Relaxed point defects in InO (Pbca)

Each is one defect in a periodic cell, named by the atoms that it adds and removes. Nearby atoms may have rearranged, and its site needn't be the most stable one. Unless it was free, the lattice is the bulk crystal's, which may come from another functional.

One In vacancy (In31O32, charge -1), loosely relaxed in r2SCAN:
63
Lattice="0 9.6348 -5.9663 0 -9.6348 -5.9663 -10.872 0 -5.9663" pbc="T T T"
In -7.987 1.318 -15.296
In -8.428 -1.284 -14.55
In -10.699 3.454 -14.561
O -8.665 2.989 -14.209
O -10.346 -1.987 -14.106
O -7.653 -1.902 -12.673
O -5.947 2.98 -12.568
In -8.031 -6.177 -12.357
In -5.71 -1.259 -12.293
In -7.952 3.495 -12.298
In -8.423 -3.537 -11.618
In -10.721 1.345 -11.607
In -5.153 1.329 -11.565
In -8.236 6.117 -11.523
O -10.344 -2.816 -11.174
O -8.724 1.875 -11.234
O -3.201 1.92 -11.162
O -4.988 -2.844 -11.117
O -10.152 6.896 -11
O -2.13 -2.819 -9.861
O -7.695 -2.955 -9.706
O -5.967 1.872 -9.699
O -7.565 6.765 -9.663
O -5.866 -7.876 -9.414
In -7.949 1.299 -9.356
In -2.334 1.267 -9.353
O -0.35 1.698 -9.436
In -0.257 -3.56 -9.259
In -5.735 -3.539 -9.266
In -5.618 6.099 -9.317
In -8.367 -1.314 -8.607
In -2.989 -1.3 -8.648
In -10.692 3.453 -8.572
In -5.157 3.488 -8.646
In -5.201 -6.137 -8.503
O -3.186 2.882 -8.262
O -8.657 2.961 -8.338
O -10.377 -1.913 -8.232
O -4.937 -1.925 -8.201
O -3.217 -6.699 -8.139
O -4.87 7.636 -8.114
O -2.215 -1.975 -6.796
O -7.599 -1.947 -6.759
O -0.371 -6.616 -6.667
O -5.926 3.135 -6.745
O -2.312 7.814 -6.723
O -0.533 3.071 -6.606
In -0.297 -1.272 -6.353
In -2.582 3.493 -6.36
In -0.343 7.849 -6.395
In -2.308 -6.167 -6.288
In -5.648 -1.205 -6.336
In -2.991 -3.551 -5.638
In -3.103 6.112 -5.637
In -5.556 1.455 -5.535
O -7.886 1.679 -5.391
O -4.914 -2.835 -5.216
O -3.461 2.015 -5.201
O -2.205 -2.861 -3.774
O -0.623 1.898 -3.767
In -0.259 -3.562 -3.444
In -2.624 1.364 -3.402
In -3.014 -1.252 -2.719

One In vacancy (In31O32, charge -3), loosely relaxed in r2SCAN:
63
Lattice="0 9.6348 -5.9663 0 -9.6348 -5.9663 -10.872 0 -5.9663" pbc="T T T"
In -8.081 1.32 -15.326
In -8.423 -1.315 -14.568
In -10.696 3.517 -14.512
O -8.655 3.003 -14.204
O -10.323 -2.065 -14.097
O -7.635 -1.937 -12.694
O -5.954 2.962 -12.563
In -8.039 -6.174 -12.383
In -5.666 -1.328 -12.305
In -7.957 3.519 -12.277
In -8.435 -3.545 -11.594
In -10.699 1.31 -11.596
In -5.139 1.303 -11.577
In -8.453 6.155 -11.593
O -4.946 -2.925 -11.162
O -8.702 1.855 -11.236
O -10.351 6.842 -11.18
O -10.352 -2.85 -11.118
O -3.213 1.979 -11.135
O -2.247 -3.006 -9.675
O -7.651 -2.895 -9.742
O -5.95 1.85 -9.708
O -7.612 6.748 -9.74
O -5.933 -7.87 -9.421
In -0.231 -3.561 -9.403
In -2.24 1.244 -9.414
O -0.274 1.753 -9.423
In -5.657 6.089 -9.376
In -5.703 -3.514 -9.276
In -7.933 1.272 -9.346
In -5.118 3.468 -8.665
In -8.449 -1.319 -8.572
In -2.93 -1.318 -8.636
In -10.685 3.474 -8.627
In -5.233 -6.142 -8.51
O -8.645 2.965 -8.367
O -4.899 -1.897 -8.219
O -3.172 2.81 -8.248
O -4.938 7.672 -8.207
O -3.26 -6.759 -8.134
O -10.39 -1.882 -8.14
O -7.533 -2.047 -6.83
O -5.931 3.105 -6.773
O -0.364 -6.51 -6.701
O -2.213 -1.907 -6.724
O -2.274 7.749 -6.686
O -0.537 3.013 -6.588
In -2.315 -6.149 -6.329
In -0.247 -1.319 -6.343
In -5.65 -1.24 -6.348
In -2.588 3.462 -6.336
In -0.278 8.683 -6.216
In -2.945 -3.541 -5.619
In -2.966 6.116 -5.635
In -5.578 1.431 -5.531
O -7.901 1.675 -5.421
O -4.89 -2.862 -5.246
O -3.48 1.97 -5.186
O -0.637 1.877 -3.776
O -2.214 -2.896 -3.739
In -2.629 1.295 -3.393
In -0.249 -3.47 -3.274
In -2.961 -1.306 -2.595

One In vacancy (In31O32, charge -2, atomic moments summing to 0.6 μB), loosely relaxed in r2SCAN:
63
Lattice="0 9.6348 -5.9663 0 -9.6348 -5.9663 -10.872 0 -5.9663" pbc="T T T"
In -8.07 1.317 -15.324
In -8.418 -1.295 -14.557
In -10.702 3.519 -14.526
O -8.674 2.989 -14.198
O -10.323 -2.046 -14.102
O -7.635 -1.924 -12.689
O -5.96 2.962 -12.568
In -8.046 -6.176 -12.377
In -5.679 -1.306 -12.295
In -7.956 3.512 -12.286
In -8.425 -3.541 -11.602
In -10.708 1.313 -11.607
In -5.135 1.317 -11.573
In -8.386 6.15 -11.574
O -8.722 1.875 -11.233
O -4.933 -2.884 -11.142
O -10.339 -2.834 -11.113
O -3.199 1.952 -11.139
O -10.308 6.849 -11.147
O -7.644 -2.91 -9.739
O -2.199 -2.928 -9.735
O -5.962 1.86 -9.712
O -7.598 6.77 -9.725
O -5.944 -7.852 -9.428
In -0.235 -3.566 -9.354
In -7.941 1.285 -9.355
In -2.277 1.265 -9.367
O -0.303 1.76 -9.445
In -5.65 6.098 -9.358
In -5.691 -3.511 -9.27
In -5.14 3.469 -8.655
In -8.399 -1.321 -8.598
In -2.938 -1.303 -8.627
In -10.693 3.461 -8.614
In -5.228 -6.139 -8.509
O -8.662 2.955 -8.356
O -10.371 -1.881 -8.164
O -4.897 -1.895 -8.202
O -3.181 2.845 -8.239
O -4.91 7.655 -8.168
O -3.259 -6.755 -8.13
O -7.555 -2.002 -6.805
O -5.949 3.084 -6.769
O -0.386 -6.623 -6.715
O -2.209 -1.932 -6.737
O -2.244 7.758 -6.714
O -0.556 3.008 -6.612
In -2.314 -6.159 -6.318
In -0.253 -1.314 -6.344
In -5.645 -1.229 -6.332
In -2.591 3.481 -6.331
In -0.279 8.415 -6.3
In -2.945 -3.551 -5.619
In -2.992 6.118 -5.633
In -5.579 1.423 -5.521
O -7.932 1.683 -5.409
O -4.881 -2.851 -5.23
O -3.493 1.994 -5.182
O -0.641 1.888 -3.787
O -2.203 -2.888 -3.741
In -2.63 1.317 -3.399
In -0.246 -3.502 -3.31
In -2.983 -1.291 -2.644

One interstitial In atom (In33O32, charge +1), loosely relaxed in r2SCAN:
65
Lattice="0 9.6348 -5.9663 0 -9.6348 -5.9663 -10.872 0 -5.9663" pbc="T T T"
In -7.917 1.312 -15.256
In -8.402 -1.281 -14.559
In -10.645 3.503 -14.558
O -10.348 -1.895 -14.15
O -8.682 2.916 -14.166
O -7.645 -1.931 -12.701
O -5.961 3.007 -12.694
In -10.86 8.225 -12.385
In -7.933 -6.12 -12.275
In -5.739 -1.234 -12.312
In -7.947 3.533 -12.309
In -10.605 -8.359 -11.571
In -8.37 -3.534 -11.57
In -2.745 -0.379 -11.57
In -10.591 1.263 -11.557
In -5.341 1.429 -11.514
In -8.294 6.105 -11.534
O -8.664 -7.73 -11.17
O -10.338 -2.974 -11.186
O -4.743 -2.718 -11.176
O -8.629 1.899 -11.195
O -10.265 6.679 -11.159
O -3.352 2.046 -11.032
O -7.505 -2.87 -9.772
O -2.113 -2.641 -9.822
O -5.959 -7.715 -9.675
O -0.546 1.915 -9.732
O -7.59 6.779 -9.688
O -5.987 1.997 -9.618
In -5.555 -3.487 -9.371
In -0.245 -3.47 -9.3
In -7.944 1.351 -9.27
In -5.642 6.172 -9.266
In -2.495 1.442 -9.138
In -5.171 -6.107 -8.614
In -8.277 -1.304 -8.647
In -10.693 3.547 -8.563
In -2.947 -1.226 -8.471
In -5.217 3.591 -8.51
O -10.249 -1.916 -8.328
O -3.254 -6.803 -8.154
O -8.731 2.933 -8.17
O -4.865 7.774 -8.163
O -4.885 -1.925 -8.148
O -3.24 3.038 -8.091
O -1.928 7.398 -6.926
O -0.537 2.792 -6.762
O -0.59 -6.834 -6.745
O -2.16 -1.953 -6.703
O -7.666 -1.884 -6.704
O -5.962 2.925 -6.665
In -2.505 -6.127 -6.31
In -5.695 -1.298 -6.299
In -0.2 -1.344 -6.283
In -2.426 3.445 -6.195
In -2.99 -3.551 -5.65
In -5.229 1.3 -5.578
In -2.876 6.036 -5.589
O -4.921 -2.895 -5.197
O -3.253 1.851 -5.167
O -2.19 -2.956 -3.813
O -0.539 1.986 -3.789
In -0.243 -3.547 -3.337
In -2.445 1.273 -3.313
In -2.885 -1.377 -2.693

One interstitial In atom (In33O32, charge +3), loosely relaxed in r2SCAN:
65
Lattice="0 9.6348 -5.9663 0 -9.6348 -5.9663 -10.872 0 -5.9663" pbc="T T T"
In -7.932 1.259 -15.257
In -8.422 -1.323 -14.564
In -10.687 3.55 -14.617
O -10.372 -1.915 -14.177
O -8.712 2.906 -14.248
O -7.567 -2.117 -12.81
O -5.939 3.046 -12.66
In -8.095 3.532 -12.383
In -5.698 -1.427 -12.266
In -8.01 -6.188 -12.203
In -8.453 -3.565 -11.569
In -5.296 1.208 -11.637
In -10.584 1.286 -11.62
In -8.41 6.12 -11.592
In -10.662 -8.388 -11.549
O -8.584 1.844 -11.283
O -4.858 -2.953 -11.192
O -10.433 -2.95 -11.241
O -10.35 6.706 -11.191
O -8.713 -7.812 -11.145
O -3.571 2.447 -11.111
In -5.045 4.071 -11.078
O -0.741 2.126 -9.889
O -6 2.382 -9.912
O -7.584 -2.805 -9.809
O -7.578 6.791 -9.78
O -2.189 -2.882 -9.674
O -5.912 -7.868 -9.557
In -5.68 -3.532 -9.342
In -0.237 -3.516 -9.313
In -7.876 1.397 -9.345
In -2.621 1.434 -9.345
In -5.746 6.203 -9.058
In -5.123 -6.142 -8.726
In -10.523 3.552 -8.67
In -8.299 -1.256 -8.594
In -2.977 -1.262 -8.643
O -3.2 -6.745 -8.167
O -4.893 -1.976 -8.18
O -10.277 -1.843 -8.209
O -8.554 3.01 -8.239
In -5.265 3.536 -8.179
O -4.875 7.83 -8.2
O -3.305 2.914 -8.061
O -0.391 -6.808 -6.825
O -7.552 -2.016 -6.781
O -0.484 2.871 -6.772
O -2.248 -1.752 -6.706
O -2.176 7.706 -6.693
In -2.239 -6.048 -6.451
O -6.061 2.662 -6.537
In -0.218 -1.278 -6.352
In -5.607 -1.511 -6.274
In -0.212 8.307 -6.328
In -2.402 3.482 -6.231
In -2.69 -3.44 -5.625
In -2.875 6.091 -5.579
In -5.133 1.114 -5.432
O -4.922 -3.449 -5.216
O -3.234 1.91 -5.129
O -0.425 1.956 -3.801
O -2.182 -2.88 -3.703
In -0.182 -3.457 -3.309
In -2.351 1.319 -3.315
In -2.867 -1.26 -2.577

One interstitial In atom (In33O32, charge +2, atomic moments summing to 0.7 μB), loosely relaxed in r2SCAN:
65
Lattice="0 9.6348 -5.9663 0 -9.6348 -5.9663 -10.872 0 -5.9663" pbc="T T T"
In -7.917 1.247 -15.262
In -8.395 -1.34 -14.564
In -10.673 3.536 -14.607
O -10.355 -1.913 -14.184
O -8.707 2.881 -14.232
O -7.592 -2.088 -12.77
O -5.956 2.898 -12.671
In -8.058 3.505 -12.369
In -5.691 -1.469 -12.26
In -8.01 -6.18 -12.208
In -8.437 -3.57 -11.555
In -5.27 1.124 -11.576
In -10.599 1.281 -11.602
In -8.385 6.125 -11.601
In -10.667 -8.389 -11.546
O -4.867 -3.002 -11.177
O -10.4 -2.932 -11.221
O -8.614 1.86 -11.24
O -3.51 2.293 -11.16
O -10.342 6.692 -11.199
O -8.717 -7.804 -11.142
In -5.037 4.026 -11.119
O -0.714 2.092 -9.856
O -7.588 -2.836 -9.775
O -5.964 2.23 -9.839
O -7.6 6.742 -9.755
O -2.177 -2.878 -9.685
O -5.918 -7.832 -9.596
In -2.623 1.425 -9.352
In -5.672 -3.528 -9.303
In -0.227 -3.517 -9.314
In -7.864 1.37 -9.323
In -5.683 6.215 -9.181
In -5.145 -6.149 -8.68
In -10.541 3.535 -8.66
In -8.323 -1.266 -8.598
In -2.964 -1.253 -8.648
O -3.187 -6.695 -8.19
O -10.296 -1.863 -8.207
O -4.902 -1.92 -8.217
O -8.579 2.979 -8.226
In -5.265 3.589 -8.224
O -4.878 7.823 -8.196
O -3.305 2.922 -8.08
O -0.415 -6.807 -6.81
O -7.576 -1.965 -6.765
O -0.483 2.872 -6.762
O -2.22 -1.771 -6.732
O -2.181 7.709 -6.691
O -6.056 2.738 -6.556
In -2.264 -6.035 -6.43
In -0.209 -1.29 -6.356
In -5.624 -1.387 -6.314
In -2.408 3.487 -6.253
In -0.211 8.3 -6.325
In -2.8 -3.406 -5.615
In -2.877 6.087 -5.58
In -5.145 1.181 -5.486
O -4.894 -3.069 -5.228
O -3.229 1.924 -5.141
O -0.454 1.945 -3.788
O -2.173 -2.868 -3.708
In -0.197 -3.472 -3.321
In -2.39 1.327 -3.309
In -2.882 -1.26 -2.579

One interstitial O atom (In32O33, charge +2), loosely relaxed in r2SCAN:
65
Lattice="0 9.6348 -5.9663 0 -9.6348 -5.9663 -10.872 0 -5.9663" pbc="T T T"
In -7.749 1.254 -15.292
In -10.339 3.297 -14.814
In -8.379 -1.317 -14.475
O -8.415 3.021 -14.268
O -10.342 -1.944 -14.078
O -5.915 2.904 -12.739
O -7.759 -1.905 -12.546
In -7.895 -6.18 -12.296
In -7.833 3.582 -12.292
In -5.79 -1.288 -12.194
In -10.652 -8.295 -11.665
In -5.225 1.315 -11.598
In -10.576 1.37 -11.646
In -8.306 6.19 -11.568
In -8.298 -3.612 -11.472
O -8.613 1.917 -11.271
O -3.24 1.864 -11.297
O -4.848 -2.885 -11.229
O -10.286 6.728 -11.164
O -8.769 -7.619 -11.036
O -10.379 -3.249 -10.839
O -2.062 -2.659 -9.959
O -0.658 2.07 -9.9
O -5.823 -7.751 -9.771
O -7.529 -2.868 -9.693
O -5.948 1.983 -9.739
O -7.666 6.724 -9.634
In -7.893 1.321 -9.365
In -2.558 1.363 -9.378
In -5.577 -3.517 -9.337
In -0.234 -3.484 -9.321
In -5.681 6.163 -9.308
In -2.945 -1.248 -8.679
In -5.186 -6.105 -8.636
In -8.265 -1.272 -8.577
In -10.603 3.559 -8.629
In -5.213 3.574 -8.599
O -3.176 -6.562 -8.291
O -3.222 3.001 -8.29
O -4.863 -1.907 -8.224
O -8.69 2.848 -8.172
O -5.08 7.819 -8.16
O -10.173 -1.905 -8.009
O -1.984 7.508 -7.114
O -0.36 2.952 -6.951
O -2.184 -2.027 -6.868
O -0.561 -6.775 -6.848
O -7.587 -1.803 -6.669
O -5.933 2.897 -6.742
In -2.347 3.541 -6.466
In -5.606 -1.256 -6.356
In -2.478 -6.114 -6.344
In -0.335 -1.313 -6.336
In -0.212 8.35 -6.177
In -3.07 -3.528 -5.689
In -5.056 1.327 -5.691
In -2.911 6.131 -5.714
O -3.08 1.935 -5.352
O -5.028 -2.935 -5.272
O -0.077 -4.523 -4.151
O -2.467 -2.526 -3.925
O -0.467 1.984 -3.848
In -2.436 1.471 -3.396
In -0.771 -2.924 -2.932
In -3.238 -1.023 -2.627

One interstitial O atom (In32O33, charge -2), loosely relaxed in r2SCAN:
65
Lattice="0 9.6348 -5.9663 0 -9.6348 -5.9663 -10.872 0 -5.9663" pbc="T T T"
In -7.756 1.479 -15.081
In -10.761 3.536 -14.58
In -8.325 -1.17 -14.513
O -8.805 3.057 -14.163
O -10.295 -1.851 -14.147
O -6.426 2.292 -13.21
O -7.608 -1.87 -12.644
In -7.795 -6.139 -12.285
In -7.909 3.493 -12.314
In -5.652 -1.212 -12.195
In -8.347 -3.511 -11.586
In -5.14 1.439 -11.575
In -10.555 -8.285 -11.543
In -10.742 1.393 -11.538
In -8.304 6.132 -11.524
O -2.945 1.422 -11.357
O -4.737 3.502 -11.274
O -10.289 6.724 -11.161
O -8.606 -7.661 -11.087
O -4.898 -2.876 -11.114
O -10.28 -2.819 -11.141
O -8.802 2.044 -11.095
O -5.944 -7.476 -9.951
O -7.617 -2.91 -9.69
O -2.137 -2.937 -9.715
O -7.605 6.851 -9.684
O -6.017 1.691 -9.632
O -0.453 1.82 -9.634
In -2.423 1.185 -9.355
In -5.666 -3.51 -9.257
In -0.156 -3.491 -9.274
In -8.005 1.292 -9.294
In -5.644 6.188 -9.247
In -5.139 3.502 -9.028
In -2.907 -1.363 -8.558
In -8.397 -1.319 -8.587
In -5.245 -6.115 -8.508
In -10.699 3.529 -8.454
O -3.2 2.889 -8.382
O -3.306 -6.726 -8.125
O -10.333 -1.949 -8.144
O -4.865 -1.948 -8.142
O -8.76 2.816 -8.077
O -4.894 7.773 -8.1
O -5.866 2.98 -6.932
O -7.576 -1.936 -6.736
O -2.136 -1.914 -6.697
O -0.605 2.976 -6.71
O -2.135 7.719 -6.706
O -0.583 -6.704 -6.607
In -2.614 3.538 -6.464
In -5.637 -1.253 -6.311
In -0.2 -1.249 -6.31
In -0.184 8.36 -6.279
In -2.668 -6.227 -6.128
In -5.209 1.386 -5.774
In -2.925 -3.526 -5.572
In -2.956 6.139 -5.614
O -3.217 1.901 -5.305
O -4.838 -2.743 -5.122
O -2.177 -2.786 -3.724
O -0.601 1.987 -3.689
In -0.257 -3.477 -3.356
In -2.569 1.367 -3.352
In -2.953 -1.239 -2.567

In in place of one O atom (In33O31, charge +1), loosely relaxed in r2SCAN:
64
Lattice="0 9.6348 -5.9663 0 -9.6348 -5.9663 -10.872 0 -5.9663" pbc="T T T"
In -7.95 1.36 -15.268
In -8.455 -1.257 -14.589
In -10.64 3.52 -14.486
O -10.401 -1.882 -14.206
O -8.64 3.021 -14.195
O -7.565 -1.729 -12.725
O -5.943 3.01 -12.658
In -5.597 -1.103 -12.389
In -7.882 -6.208 -12.335
In -7.947 3.535 -12.269
In -7.495 -3.52 -11.726
In -10.676 -8.203 -11.592
In -10.62 1.135 -11.558
In -8.4 6.151 -11.585
In -5.169 1.438 -11.544
O -5.164 -2.949 -11.308
O -8.657 -7.776 -11.235
In -10.464 -4.595 -11.249
O -8.665 1.883 -11.224
O -3.174 1.943 -11.195
O -10.36 6.813 -11.225
O -2.279 -2.794 -9.811
O -5.985 -7.66 -9.699
O -7.608 -2.934 -9.721
O -5.96 1.968 -9.691
O -0.521 1.988 -9.716
O -7.65 6.79 -9.721
In -0.303 -3.435 -9.39
In -7.927 1.301 -9.345
In -2.466 1.369 -9.282
In -5.698 6.158 -9.325
In -5.624 -3.442 -9.191
In -8.438 -1.334 -8.659
In -10.619 3.574 -8.712
In -5.211 -6.081 -8.589
In -5.197 3.566 -8.58
In -2.889 -1.223 -8.536
In -0.786 6.105 -8.347
O -3.233 -6.688 -8.205
O -10.398 -1.854 -8.187
O -4.884 -1.802 -8.198
O -8.681 2.936 -8.237
O -3.223 2.99 -8.214
O -4.898 7.763 -8.224
O -2.04 7.424 -6.952
O -7.64 -1.929 -6.79
O -0.453 -6.47 -6.691
O -2.158 -1.933 -6.727
O -0.54 2.748 -6.713
O -5.906 2.899 -6.72
In -2.533 -6.062 -6.345
In -5.722 -1.265 -6.334
In -2.454 3.48 -6.314
In -0.233 8.45 -6.31
In -0.102 -1.67 -6.175
In -3.004 -3.464 -5.615
In -5.207 1.305 -5.569
In -3.1 6.089 -5.618
O -4.965 -2.884 -5.24
O -3.249 1.916 -5.201
O -2.237 -2.881 -3.751
O -0.482 1.898 -3.723
In -2.454 1.361 -3.348
In -2.981 -1.232 -2.712

In in place of one O atom (In33O31, charge +3), loosely relaxed in r2SCAN:
64
Lattice="0 9.6348 -5.9663 0 -9.6348 -5.9663 -10.872 0 -5.9663" pbc="T T T"
In -8.084 1.263 -15.242
In -8.624 -1.391 -14.458
In -10.709 3.516 -14.455
O -8.745 2.922 -14.133
O -10.388 -2.384 -13.718
O -7.497 -1.876 -12.739
O -6.017 2.966 -12.645
In -7.853 -6.261 -12.354
In -5.589 -1.155 -12.355
In -8.003 3.521 -12.25
In -10.506 -4.282 -11.954
In -10.721 -8.19 -11.645
In -7.445 -3.618 -11.649
In -5.198 1.387 -11.587
In -10.675 1.269 -11.505
In -8.442 6.154 -11.475
O -8.746 -7.711 -11.184
O -5.232 -2.995 -11.235
O -8.727 1.871 -11.166
O -3.203 1.921 -11.247
O -10.283 7.06 -10.985
O -2.334 -2.701 -10.039
O -0.552 2.039 -9.763
O -6.079 -7.798 -9.658
O -7.634 -3.033 -9.663
O -5.964 1.901 -9.723
O -7.619 6.81 -9.652
In -0.469 -3.442 -9.399
In -7.915 1.256 -9.317
In -2.486 1.361 -9.344
In -5.72 6.115 -9.214
In -5.647 -3.551 -9.137
In -10.632 3.547 -8.798
In -3.088 -1.211 -8.74
In -5.303 -6.189 -8.594
In -8.245 -1.357 -8.583
In -5.209 3.487 -8.614
O -3.214 2.975 -8.272
O -3.304 -6.74 -8.195
O -4.987 -1.851 -8.194
O -8.721 2.892 -8.236
O -10.208 -1.862 -8.139
O -4.609 7.398 -7.921
O -1.868 7.271 -7.208
O -2.326 -2.023 -6.964
O -0.434 -6.347 -6.69
O -7.54 -2.045 -6.718
O -5.901 2.813 -6.745
O -0.609 2.818 -6.66
In -2.579 -6.087 -6.371
In -0.25 8.441 -6.367
In -5.672 -1.297 -6.258
In -2.579 3.48 -6.331
In -0.602 -1.308 -6.116
In -3.197 6.135 -5.872
In -3.013 -3.495 -5.645
In -5.242 1.248 -5.543
O -3.288 1.892 -5.202
O -4.74 -2.652 -4.916
O -1.704 -2.456 -4.245
O -0.545 1.834 -3.651
In -2.547 1.319 -3.34
In -0.503 -3.45 -2.757
In -2.952 -1.323 -2.831

In in place of one O atom (In33O31, charge -1), relaxed in r2SCAN:
64
Lattice="0 9.6348 -5.9663 0 -9.6348 -5.9663 -10.872 0 -5.9663" pbc="T T T"
In -7.999 1.349 -15.351
In -8.383 -1.257 -14.65
O -10.424 -1.708 -14.461
In -10.676 3.502 -14.335
O -8.676 2.878 -14.113
O -7.533 -1.786 -12.79
O -5.932 2.911 -12.651
In -8.043 -5.933 -12.328
In -5.575 -1.288 -12.31
In -7.918 3.469 -12.25
In -10.848 -4.575 -12.041
In -10.682 -8.279 -11.593
In -10.596 1.066 -11.555
In -8.393 6.094 -11.578
In -5.211 1.294 -11.53
In -8.501 -3.088 -11.442
O -8.725 -7.621 -11.247
O -4.862 -2.889 -11.176
O -3.238 1.895 -11.157
O -10.364 6.692 -11.234
O -8.685 1.883 -11.13
O -6.033 -7.665 -9.724
O -7.489 -2.694 -9.652
O -5.952 1.933 -9.667
O -0.527 2.023 -9.724
O -7.663 6.701 -9.696
O -2.203 -2.958 -9.647
In -5.586 -3.458 -9.287
In -0.202 -3.534 -9.315
In -2.446 1.329 -9.277
In -5.689 6.139 -9.308
In -7.918 1.351 -9.242
In -10.693 3.398 -8.872
In -5.259 -6.106 -8.596
In -5.213 3.552 -8.572
In -2.839 -1.294 -8.541
In -8.391 -1.223 -8.476
O -3.311 -6.801 -8.256
O -10.354 -1.897 -8.207
O -8.72 2.985 -8.237
O -4.858 7.686 -8.193
O -4.818 -1.892 -8.135
O -3.286 2.879 -8.142
O -0.632 -6.773 -6.871
O -6.065 3.046 -6.706
O -2.183 7.721 -6.694
O -7.63 -1.885 -6.64
O -2.141 -1.87 -6.637
O -0.595 2.662 -6.612
In -2.644 -6.157 -6.393
In -0.044 -1.552 -6.427
In -5.657 -1.241 -6.317
In -2.474 3.479 -6.285
In -0.219 8.34 -6.312
In -2.984 -3.502 -5.617
In -5.318 1.403 -5.644
In -2.904 6.102 -5.585
O -4.913 -2.819 -5.177
O -3.347 1.931 -5.196
O -2.14 -3 -3.734
O -0.529 1.624 -3.71
In -2.559 1.215 -3.39
In -0.133 -3.596 -3.324
In -2.886 -1.387 -2.645

In in place of one O atom (In33O31, charge +2, atomic moments summing to 0.6 μB), loosely relaxed in r2SCAN:
64
Lattice="0 9.6348 -5.9663 0 -9.6348 -5.9663 -10.872 0 -5.9663" pbc="T T T"
In -7.955 1.366 -15.262
In -8.444 -1.262 -14.581
In -10.654 3.515 -14.414
O -10.396 -1.901 -14.192
O -8.662 3.001 -14.161
O -7.573 -1.77 -12.717
O -5.938 2.985 -12.66
In -7.823 -6.209 -12.355
In -5.606 -1.131 -12.387
In -7.926 3.532 -12.254
In -7.491 -3.554 -11.703
In -10.674 -8.198 -11.588
In -5.158 1.409 -11.556
In -8.4 6.145 -11.576
In -10.615 1.191 -11.482
In -10.579 -4.533 -11.393
O -5.182 -2.975 -11.301
O -8.69 -7.68 -11.195
O -8.663 1.887 -11.194
O -3.162 1.936 -11.216
O -10.362 6.817 -11.23
O -2.285 -2.778 -9.842
O -5.99 -7.662 -9.703
O -7.62 -2.962 -9.706
O -5.939 1.948 -9.701
O -0.519 2.045 -9.724
O -7.654 6.783 -9.712
In -0.32 -3.433 -9.405
In -7.897 1.29 -9.329
In -2.457 1.381 -9.298
In -5.71 6.137 -9.321
In -5.632 -3.463 -9.178
In -8.41 -1.341 -8.651
In -10.601 3.584 -8.696
In -5.21 -6.09 -8.587
In -2.937 -1.212 -8.587
In -5.175 3.553 -8.602
In -0.742 6.111 -8.401
O -3.222 -6.683 -8.208
O -10.382 -1.844 -8.2
O -4.909 -1.803 -8.206
O -8.675 2.917 -8.223
O -3.192 3.007 -8.232
O -4.873 7.708 -8.198
O -2.011 7.373 -6.986
O -7.643 -1.935 -6.776
O -2.194 -1.923 -6.77
O -0.563 2.74 -6.662
O -5.864 2.872 -6.737
O -0.418 -6.394 -6.63
In -2.551 -6.055 -6.346
In -0.195 -1.505 -6.254
In -5.727 -1.272 -6.33
In -2.494 3.47 -6.3
In -0.234 8.446 -6.327
In -3.017 -3.455 -5.63
In -5.195 1.284 -5.559
In -3.115 6.081 -5.635
O -4.956 -2.873 -5.219
O -3.235 1.882 -5.194
O -2.158 -2.837 -3.814
O -0.48 1.882 -3.649
In -2.469 1.344 -3.327
In -2.978 -1.257 -2.713

O in place of one In atom (In31O33, charge -1), loosely relaxed in r2SCAN:
64
Lattice="0 9.6348 -5.9663 0 -9.6348 -5.9663 -10.872 0 -5.9663" pbc="T T T"
In -7.973 1.302 -15.257
In -8.401 -1.323 -14.555
In -10.689 3.542 -14.543
O -8.664 2.984 -14.201
O -10.267 -2.123 -14.046
O -7.626 -1.973 -12.686
O -5.96 3.06 -12.518
O -10.831 -8.588 -12.385
In -7.95 -6.191 -12.305
In -5.688 -1.3 -12.303
In -7.987 3.583 -12.296
In -10.66 1.327 -11.715
In -8.425 -3.551 -11.573
In -8.469 6.241 -11.601
In -5.285 1.323 -11.541
O -8.717 1.945 -11.206
O -10.334 -2.838 -11.089
O -4.895 -2.847 -11.144
O -3.325 1.878 -11.068
O -10.318 7.155 -11.086
O -7.597 6.762 -9.752
O -7.629 -2.925 -9.717
O -2.199 -2.928 -9.714
O -6.006 1.889 -9.649
O -0.413 1.885 -9.567
In -0.244 -3.52 -9.355
In -5.649 6.088 -9.375
O -5.842 -7.913 -9.345
In -5.661 -3.527 -9.299
In -7.98 1.309 -9.324
In -2.336 1.279 -9.296
In -10.73 3.356 -8.674
In -8.339 -1.295 -8.605
In -2.941 -1.314 -8.588
In -5.143 3.495 -8.618
In -5.212 -6.133 -8.49
O -4.894 -1.924 -8.193
O -8.742 2.927 -8.234
O -3.195 2.877 -8.202
O -4.9 7.639 -8.164
O -3.204 -6.666 -8.134
O -10.325 -1.825 -8.14
O -0.877 -7.665 -7.152
O -7.541 -1.943 -6.781
O -2.144 -2.02 -6.747
O -5.884 3.125 -6.703
O -2.241 7.89 -6.682
O -0.519 3.062 -6.63
In -0.31 8.596 -6.403
In -5.589 -1.263 -6.304
In -0.224 -1.32 -6.33
In -2.565 3.502 -6.298
In -2.365 -6.334 -6.231
In -2.951 6.175 -5.652
In -2.851 -3.599 -5.575
In -5.521 1.413 -5.491
O -7.81 1.641 -5.365
O -4.812 -2.935 -5.246
O -3.444 2.011 -5.155
O -0.636 1.89 -3.928
O -2.178 -2.908 -3.696
In -2.588 1.338 -3.351
In -0.204 -3.464 -3.255
In -3.001 -1.274 -2.661
